Relaxed surfaces of MgTi4N3C2 (Immm)

Miller indices refer to the conventional cell with roughly a = 3.0 Å, b = 15.2 Å, c = 4.3 Å. A slab's termination, or an adsorbate's site, needn't be the most stable one. Unless it was free, the lattice is the bulk crystal's, which may come from another functional.

A (001) slab (8 C, 4 Mg, 12 N and 16 Ti atoms), relaxed in r2SCAN:
40
Lattice="3.0218 0 0 0 15.1924 0 0 0 21.0995" pbc="T T F"
Mg 0 0 7.29
C 1.511 4.598 7.317
N 1.511 7.596 7.336
C 1.511 10.595 7.317
N 1.511 1.605 7.369
Ti 0 3.048 7.427
Ti 0 12.144 7.427
N 1.511 13.587 7.369
Ti 0 6.093 7.49
Ti 0 9.099 7.49
Ti 1.511 1.49 9.427
Ti 1.511 13.702 9.427
N 0 0 9.459
C 0 3.024 9.46
Ti 1.511 4.556 9.512
N 0 6.042 9.463
Mg 1.511 7.596 9.517
N 0 9.15 9.463
Ti 1.511 10.636 9.512
C 0 12.168 9.46
Mg 0 0 11.583
N 1.511 1.554 11.636
Ti 0 3.04 11.588
C 1.511 4.572 11.64
N 1.511 7.596 11.641
C 1.511 10.62 11.64
Ti 0 12.153 11.588
N 1.511 13.638 11.636
Ti 0 6.106 11.673
Ti 0 9.087 11.673
Ti 1.511 1.503 13.609
Ti 1.511 13.69 13.609
Ti 1.511 4.548 13.672
N 0 5.991 13.73
N 0 9.201 13.73
Ti 1.511 10.645 13.672
N 0 0 13.763
C 0 2.998 13.783
Mg 1.511 7.596 13.81
C 0 12.194 13.783

A (001) slab with H added as an adsorbate (16 C, 1 H, 8 Mg, 24 N and 32 Ti atoms), relaxed in r2SCAN with the first 40 atoms held:
81
Lattice="6.0436 0 0 0 15.1924 0 0 0 21.0995" pbc="T T F"
Mg 0 0 6.04
Mg 3.022 0 6.04
N 1.511 1.605 6.119
N 4.533 1.605 6.119
C 1.511 4.598 6.067
C 4.533 4.598 6.067
N 1.511 7.596 6.086
N 4.533 7.596 6.086
C 1.511 10.595 6.067
C 4.533 10.595 6.067
N 1.511 13.587 6.119
N 4.533 13.587 6.119
Ti 0 3.048 6.177
Ti 3.022 3.048 6.177
Ti 0 6.093 6.24
Ti 3.022 6.093 6.24
Ti 0 9.099 6.24
Ti 3.022 9.099 6.24
Ti 0 12.144 6.177
Ti 3.022 12.144 6.177
N 0 0 8.209
N 3.022 0 8.209
Ti 1.511 1.49 8.177
Ti 4.533 1.49 8.177
C 0 3.024 8.21
C 3.022 3.024 8.21
N 0 6.042 8.213
N 3.022 6.042 8.213
N 0 9.15 8.213
N 3.022 9.15 8.213
C 0 12.168 8.21
C 3.022 12.168 8.21
Ti 1.511 13.702 8.177
Ti 4.533 13.702 8.177
Ti 1.511 4.556 8.262
Ti 4.533 4.556 8.262
Mg 1.511 7.596 8.267
Mg 4.533 7.596 8.267
Ti 1.511 10.636 8.262
Ti 4.533 10.636 8.262
Ti 3.022 3.046 10.336
Ti 0 3.066 10.342
Ti 0 12.144 10.332
Ti 3.022 12.145 10.335
Mg 0 15.184 10.331
Mg 3.022 15.176 10.323
N 1.51 1.549 10.406
N 4.534 1.549 10.406
C 1.51 4.574 10.391
C 4.533 4.574 10.391
Ti 0 6.114 10.41
Ti 3.022 6.114 10.375
N 1.511 7.597 10.385
N 4.532 7.597 10.385
Ti 0 9.088 10.415
Ti 3.022 9.087 10.418
C 1.511 10.619 10.388
C 4.532 10.619 10.388
N 1.511 13.636 10.387
N 4.533 13.636 10.387
Ti 1.542 1.461 12.347
Ti 4.501 1.461 12.347
Ti 1.546 4.589 12.402
Ti 4.497 4.589 12.402
Ti 1.511 10.64 12.419
Ti 4.533 10.64 12.419
Ti 1.503 13.667 12.356
Ti 4.54 13.667 12.356
N 3.022 0.007 12.514
C 3.022 3.003 12.54
N 0 6 12.489
N 3.022 5.989 12.481
N 0 9.198 12.479
N 3.022 9.192 12.48
C 0 12.185 12.534
C 3.022 12.186 12.537
N 0 15.176 12.513
C 0 2.982 12.603
Mg 1.507 7.609 12.551
Mg 4.537 7.609 12.551
H 0 3.322 13.669

A (001) slab with H added as an adsorbate (16 C, 1 H, 8 Mg, 24 N and 32 Ti atoms), relaxed in r2SCAN with the first 40 atoms held:
81
Lattice="6.0436 0 0 0 15.1924 0 0 0 21.0995" pbc="T T F"
Mg 0 0 6.04
Mg 3.022 0 6.04
N 1.511 1.605 6.119
N 4.533 1.605 6.119
C 1.511 4.598 6.067
C 4.533 4.598 6.067
N 1.511 7.596 6.086
N 4.533 7.596 6.086
C 1.511 10.595 6.067
C 4.533 10.595 6.067
N 1.511 13.587 6.119
N 4.533 13.587 6.119
Ti 0 3.048 6.177
Ti 3.022 3.048 6.177
Ti 0 6.093 6.24
Ti 3.022 6.093 6.24
Ti 0 9.099 6.24
Ti 3.022 9.099 6.24
Ti 0 12.144 6.177
Ti 3.022 12.144 6.177
N 0 0 8.209
N 3.022 0 8.209
Ti 1.511 1.49 8.177
Ti 4.533 1.49 8.177
C 0 3.024 8.21
C 3.022 3.024 8.21
N 0 6.042 8.213
N 3.022 6.042 8.213
N 0 9.15 8.213
N 3.022 9.15 8.213
C 0 12.168 8.21
C 3.022 12.168 8.21
Ti 1.511 13.702 8.177
Ti 4.533 13.702 8.177
Ti 1.511 4.556 8.262
Ti 4.533 4.556 8.262
Mg 1.511 7.596 8.267
Mg 4.533 7.596 8.267
Ti 1.511 10.636 8.262
Ti 4.533 10.636 8.262
Mg 0 -0.001 10.328
Ti 0 3.042 10.323
Ti 3.022 3.048 10.34
Ti 3.022 6.105 10.285
Ti 0 12.151 10.334
Ti 3.022 12.151 10.333
Mg 3.022 15.191 10.326
N 1.513 1.549 10.388
N 4.531 1.549 10.388
C 1.518 4.575 10.396
C 4.526 4.575 10.396
Ti 0 6.098 10.432
N 1.524 7.583 10.393
N 4.52 7.583 10.393
Ti 0 9.095 10.417
Ti 3.022 9.088 10.424
C 1.51 10.622 10.388
C 4.533 10.622 10.388
N 1.511 13.64 10.385
N 4.533 13.64 10.385
Ti 1.514 1.486 12.352
Ti 4.529 1.486 12.352
Ti 1.474 4.497 12.422
Ti 4.57 4.497 12.422
Ti 1.513 10.656 12.419
Ti 4.531 10.656 12.419
Ti 1.51 13.689 12.355
Ti 4.534 13.689 12.355
N 0 0.001 12.512
N 3.022 0.004 12.508
C 0 3.005 12.547
C 3.022 2.998 12.53
N 0 5.977 12.478
Mg 1.494 7.627 12.549
Mg 4.55 7.627 12.549
N 0 9.197 12.479
N 3.022 9.209 12.474
C 0 12.194 12.531
C 3.022 12.194 12.534
N 3.022 6.054 12.793
H 3.022 6.05 13.823

A (001) slab with Cl added as an adsorbate (16 C, 1 Cl, 8 Mg, 24 N and 32 Ti atoms), relaxed in r2SCAN with the first 40 atoms held:
81
Lattice="6.0436 0 0 0 15.1924 0 0 0 21.0995" pbc="T T F"
Mg 0 0 6.04
Mg 3.022 0 6.04
N 1.511 1.605 6.119
N 4.533 1.605 6.119
C 1.511 4.598 6.067
C 4.533 4.598 6.067
N 1.511 7.596 6.086
N 4.533 7.596 6.086
C 1.511 10.595 6.067
C 4.533 10.595 6.067
N 1.511 13.587 6.119
N 4.533 13.587 6.119
Ti 0 3.048 6.177
Ti 3.022 3.048 6.177
Ti 0 6.093 6.24
Ti 3.022 6.093 6.24
Ti 0 9.099 6.24
Ti 3.022 9.099 6.24
Ti 0 12.144 6.177
Ti 3.022 12.144 6.177
N 0 0 8.209
N 3.022 0 8.209
Ti 1.511 1.49 8.177
Ti 4.533 1.49 8.177
C 0 3.024 8.21
C 3.022 3.024 8.21
N 0 6.042 8.213
N 3.022 6.042 8.213
N 0 9.15 8.213
N 3.022 9.15 8.213
C 0 12.168 8.21
C 3.022 12.168 8.21
Ti 1.511 13.702 8.177
Ti 4.533 13.702 8.177
Ti 1.511 4.556 8.262
Ti 4.533 4.556 8.262
Mg 1.511 7.596 8.267
Mg 4.533 7.596 8.267
Ti 1.511 10.636 8.262
Ti 4.533 10.636 8.262
Ti -0.001 3.036 10.338
Ti 3.022 3.036 10.338
Mg -0.001 15.188 10.331
Mg 3.022 15.188 10.331
N 1.511 1.554 10.382
N 4.533 1.554 10.384
C 1.511 4.574 10.39
C 4.533 4.573 10.391
Ti 3.025 6.111 10.432
Ti 6.04 6.111 10.432
N 1.511 7.602 10.405
N 4.533 7.586 10.388
C 1.511 10.621 10.388
C 4.533 10.624 10.399
Ti 0.015 12.141 10.358
Ti 3.007 12.141 10.358
N 1.511 13.632 10.387
N 4.533 13.637 10.376
Ti 0.018 9.099 10.465
Ti 3.004 9.099 10.465
Ti 1.511 1.503 12.358
Ti 4.533 1.499 12.36
Ti 1.511 4.546 12.425
Ti 4.533 4.542 12.426
N 3.052 9.189 12.433
N 6.013 9.189 12.433
Ti 4.533 10.64 12.44
Ti 1.511 13.706 12.367
Ti 4.533 13.686 12.351
N 0.002 0 12.508
N 3.02 0 12.508
C 0 2.998 12.529
C 3.022 2.998 12.529
N 0.001 5.988 12.478
N 3.021 5.988 12.478
C 3.026 12.203 12.517
C 6.04 12.203 12.517
Mg 1.511 7.605 12.61
Mg 4.533 7.588 12.574
Ti 1.511 10.656 12.662
Cl 1.511 10.327 14.983

A (001) slab with Cl added as an adsorbate (16 C, 1 Cl, 8 Mg, 24 N and 32 Ti atoms), relaxed in r2SCAN with the first 40 atoms held:
81
Lattice="6.0436 0 0 0 15.1924 0 0 0 21.0995" pbc="T T F"
Mg 0 0 6.04
Mg 3.022 0 6.04
N 1.511 1.605 6.119
N 4.533 1.605 6.119
C 1.511 4.598 6.067
C 4.533 4.598 6.067
N 1.511 7.596 6.086
N 4.533 7.596 6.086
C 1.511 10.595 6.067
C 4.533 10.595 6.067
N 1.511 13.587 6.119
N 4.533 13.587 6.119
Ti 0 3.048 6.177
Ti 3.022 3.048 6.177
Ti 0 6.093 6.24
Ti 3.022 6.093 6.24
Ti 0 9.099 6.24
Ti 3.022 9.099 6.24
Ti 0 12.144 6.177
Ti 3.022 12.144 6.177
N 0 0 8.209
N 3.022 0 8.209
Ti 1.511 1.49 8.177
Ti 4.533 1.49 8.177
C 0 3.024 8.21
C 3.022 3.024 8.21
N 0 6.042 8.213
N 3.022 6.042 8.213
N 0 9.15 8.213
N 3.022 9.15 8.213
C 0 12.168 8.21
C 3.022 12.168 8.21
Ti 1.511 13.702 8.177
Ti 4.533 13.702 8.177
Ti 1.511 4.556 8.262
Ti 4.533 4.556 8.262
Mg 1.511 7.596 8.267
Mg 4.533 7.596 8.267
Ti 1.511 10.636 8.262
Ti 4.533 10.636 8.262
Mg 0 0 10.329
Mg 3.022 0 10.329
Ti 0 3.029 10.332
Ti 3.022 3.038 10.34
Ti 0 12.164 10.332
Ti 3.022 12.155 10.34
N 1.51 1.553 10.378
N 4.534 1.553 10.378
C 1.517 4.569 10.388
C 4.527 4.569 10.388
N 1.52 7.596 10.419
N 4.527 7.596 10.419
C 1.517 10.624 10.388
C 4.527 10.623 10.388
N 1.51 13.64 10.378
N 4.534 13.64 10.378
Ti 0 6.113 10.462
Ti 3.022 6.129 10.476
Ti 0 9.079 10.462
Ti 3.022 9.064 10.476
Ti 1.51 1.497 12.357
Ti 4.532 1.498 12.357
Ti 1.508 4.531 12.427
Ti 4.535 4.532 12.426
N 0 5.908 12.399
N 0 9.284 12.399
Ti 1.508 10.661 12.427
Ti 4.535 10.66 12.426
Ti 1.51 13.695 12.357
Ti 4.532 13.695 12.357
N 0.002 0 12.509
N 3.023 0 12.507
C 0 2.983 12.524
C 3.022 2.977 12.518
N 3.022 5.966 12.498
N 3.022 9.226 12.498
C 0 12.209 12.524
C 3.022 12.215 12.518
Mg 1.465 7.596 12.819
Mg 4.581 7.596 12.818
Cl 0.006 7.596 14.886

A (001) slab (16 C, 8 Mg, 24 N and 32 Ti atoms), relaxed in HSE06+D4 with the first 40 atoms held:
80
Lattice="6.0436 0 0 0 15.1924 0 0 0 21.0995" pbc="T T F"
Mg 0 0 6.04
Mg 3.022 0 6.04
N 1.511 1.605 6.119
N 4.533 1.605 6.119
C 1.511 4.598 6.067
C 4.533 4.598 6.067
N 1.511 7.596 6.086
N 4.533 7.596 6.086
C 1.511 10.595 6.067
C 4.533 10.595 6.067
N 1.511 13.587 6.119
N 4.533 13.587 6.119
Ti 0 3.048 6.177
Ti 3.022 3.048 6.177
Ti 0 6.093 6.24
Ti 3.022 6.093 6.24
Ti 0 9.099 6.24
Ti 3.022 9.099 6.24
Ti 0 12.144 6.177
Ti 3.022 12.144 6.177
N 0 0 8.209
N 3.022 0 8.209
Ti 1.511 1.49 8.177
Ti 4.533 1.49 8.177
C 0 3.024 8.21
C 3.022 3.024 8.21
N 0 6.042 8.213
N 3.022 6.042 8.213
N 0 9.15 8.213
N 3.022 9.15 8.213
C 0 12.168 8.21
C 3.022 12.168 8.21
Ti 1.511 13.702 8.177
Ti 4.533 13.702 8.177
Ti 1.511 4.556 8.262
Ti 4.533 4.556 8.262
Mg 1.511 7.596 8.267
Mg 4.533 7.596 8.267
Ti 1.511 10.636 8.262
Ti 4.533 10.636 8.262
Mg 0 0 10.303
Mg 3.022 0 10.303
N 1.511 1.565 10.343
N 4.533 1.565 10.343
Ti 0 3.038 10.306
Ti 3.022 3.038 10.306
Ti 0 12.154 10.306
Ti 3.022 12.154 10.306
N 1.511 13.628 10.343
N 4.533 13.628 10.343
C 1.511 4.578 10.357
C 4.533 4.578 10.357
Ti 0 6.1 10.388
Ti 3.022 6.1 10.388
N 1.511 7.596 10.364
N 4.533 7.596 10.364
Ti 0 9.093 10.388
Ti 3.022 9.093 10.388
C 1.511 10.615 10.357
C 4.533 10.615 10.357
Ti 1.511 1.505 12.298
Ti 4.533 1.505 12.298
Ti 1.511 13.687 12.298
Ti 4.533 13.687 12.298
N 0 0 12.449
N 3.022 0 12.449
Ti 1.511 4.541 12.367
Ti 4.533 4.541 12.367
N 0 5.976 12.424
N 3.022 5.976 12.424
N 0 9.216 12.424
N 3.022 9.216 12.424
Ti 1.511 10.651 12.367
Ti 4.533 10.651 12.367
C 0 2.992 12.478
C 3.022 2.992 12.478
Mg 1.511 7.596 12.504
Mg 4.533 7.596 12.504
C 0 12.201 12.478
C 3.022 12.201 12.478

A (001) slab with H added as an adsorbate (16 C, 1 H, 8 Mg, 24 N and 32 Ti atoms), relaxed in HSE06+D4 with the first 40 atoms held:
81
Lattice="6.0436 0 0 0 15.1924 0 0 0 21.0995" pbc="T T F"
Mg 0 0 6.04
Mg 3.022 0 6.04
N 1.511 1.605 6.119
N 4.533 1.605 6.119
C 1.511 4.598 6.067
C 4.533 4.598 6.067
N 1.511 7.596 6.086
N 4.533 7.596 6.086
C 1.511 10.595 6.067
C 4.533 10.595 6.067
N 1.511 13.587 6.119
N 4.533 13.587 6.119
Ti 0 3.048 6.177
Ti 3.022 3.048 6.177
Ti 0 6.093 6.24
Ti 3.022 6.093 6.24
Ti 0 9.099 6.24
Ti 3.022 9.099 6.24
Ti 0 12.144 6.177
Ti 3.022 12.144 6.177
N 0 0 8.209
N 3.022 0 8.209
Ti 1.511 1.49 8.177
Ti 4.533 1.49 8.177
C 0 3.024 8.21
C 3.022 3.024 8.21
N 0 6.042 8.213
N 3.022 6.042 8.213
N 0 9.15 8.213
N 3.022 9.15 8.213
C 0 12.168 8.21
C 3.022 12.168 8.21
Ti 1.511 13.702 8.177
Ti 4.533 13.702 8.177
Ti 1.511 4.556 8.262
Ti 4.533 4.556 8.262
Mg 1.511 7.596 8.267
Mg 4.533 7.596 8.267
Ti 1.511 10.636 8.262
Ti 4.533 10.636 8.262
Ti 0 3.046 10.313
Ti 3.022 3.051 10.301
Ti 3.022 6.103 10.339
Ti 0 12.149 10.295
Ti 3.022 12.15 10.299
N 1.51 13.626 10.344
N 4.534 13.626 10.344
Mg 0 15.184 10.303
Mg 3.022 15.172 10.286
N 1.512 1.561 10.352
N 4.532 1.561 10.352
C 1.51 4.583 10.358
C 4.534 4.583 10.358
Ti 0 6.108 10.373
N 1.513 7.6 10.358
N 4.531 7.6 10.358
Ti 0 9.098 10.372
Ti 3.022 9.096 10.374
C 1.511 10.614 10.352
C 4.532 10.614 10.352
Ti 1.558 1.473 12.274
Ti 4.485 1.473 12.274
Ti 1.538 4.597 12.35
Ti 4.505 4.597 12.35
Ti 1.497 13.66 12.294
Ti 4.546 13.66 12.294
N 3.022 0.032 12.433
N 0 5.995 12.418
N 3.022 5.98 12.447
N 0 9.223 12.426
N 3.022 9.219 12.425
Ti 1.511 10.64 12.359
Ti 4.532 10.64 12.359
C 0 3.012 12.548
C 3.022 2.99 12.481
Mg 1.509 7.612 12.495
Mg 4.534 7.612 12.495
C 0 12.199 12.477
C 3.022 12.205 12.483
N 0 15.183 12.46
H 0 2.653 13.606

A (001) slab with Cl added as an adsorbate (16 C, 1 Cl, 8 Mg, 24 N and 32 Ti atoms), relaxed in HSE06+D4 with the first 40 atoms held:
81
Lattice="6.0436 0 0 0 15.1924 0 0 0 21.0995" pbc="T T F"
Mg 0 0 6.04
Mg 3.022 0 6.04
N 1.511 1.605 6.119
N 4.533 1.605 6.119
C 1.511 4.598 6.067
C 4.533 4.598 6.067
N 1.511 7.596 6.086
N 4.533 7.596 6.086
C 1.511 10.595 6.067
C 4.533 10.595 6.067
N 1.511 13.587 6.119
N 4.533 13.587 6.119
Ti 0 3.048 6.177
Ti 3.022 3.048 6.177
Ti 0 6.093 6.24
Ti 3.022 6.093 6.24
Ti 0 9.099 6.24
Ti 3.022 9.099 6.24
Ti 0 12.144 6.177
Ti 3.022 12.144 6.177
N 0 0 8.209
N 3.022 0 8.209
Ti 1.511 1.49 8.177
Ti 4.533 1.49 8.177
C 0 3.024 8.21
C 3.022 3.024 8.21
N 0 6.042 8.213
N 3.022 6.042 8.213
N 0 9.15 8.213
N 3.022 9.15 8.213
C 0 12.168 8.21
C 3.022 12.168 8.21
Ti 1.511 13.702 8.177
Ti 4.533 13.702 8.177
Ti 1.511 4.556 8.262
Ti 4.533 4.556 8.262
Mg 1.511 7.596 8.267
Mg 4.533 7.596 8.267
Ti 1.511 10.636 8.262
Ti 4.533 10.636 8.262
Mg 0 0 10.298
Mg 3.022 0 10.297
N 1.51 1.562 10.336
N 4.533 1.562 10.336
Ti 0 3.026 10.296
Ti 3.022 3.034 10.304
Ti 0 12.167 10.296
Ti 3.022 12.158 10.304
N 1.51 13.63 10.336
N 4.533 13.63 10.336
C 1.518 4.569 10.352
C 4.526 4.569 10.352
Ti 0 6.107 10.425
Ti 3.022 6.122 10.438
N 1.519 7.596 10.397
N 4.525 7.596 10.397
Ti 0 9.085 10.425
Ti 3.022 9.07 10.438
C 1.518 10.623 10.352
C 4.526 10.623 10.352
Ti 1.51 1.501 12.295
Ti 4.533 1.501 12.295
N 0 5.882 12.337
N 0 9.311 12.337
Ti 1.51 13.691 12.295
Ti 4.533 13.691 12.295
N 0 0 12.445
N 3.022 0 12.443
Ti 1.508 4.525 12.365
Ti 4.535 4.525 12.365
N 3.022 5.944 12.434
N 3.022 9.249 12.434
Ti 1.508 10.668 12.365
Ti 4.535 10.668 12.365
C 0 2.974 12.462
C 3.022 2.968 12.456
C 0 12.218 12.462
C 3.022 12.224 12.456
Mg 1.467 7.596 12.736
Mg 4.577 7.596 12.736
Cl 0 7.596 14.781
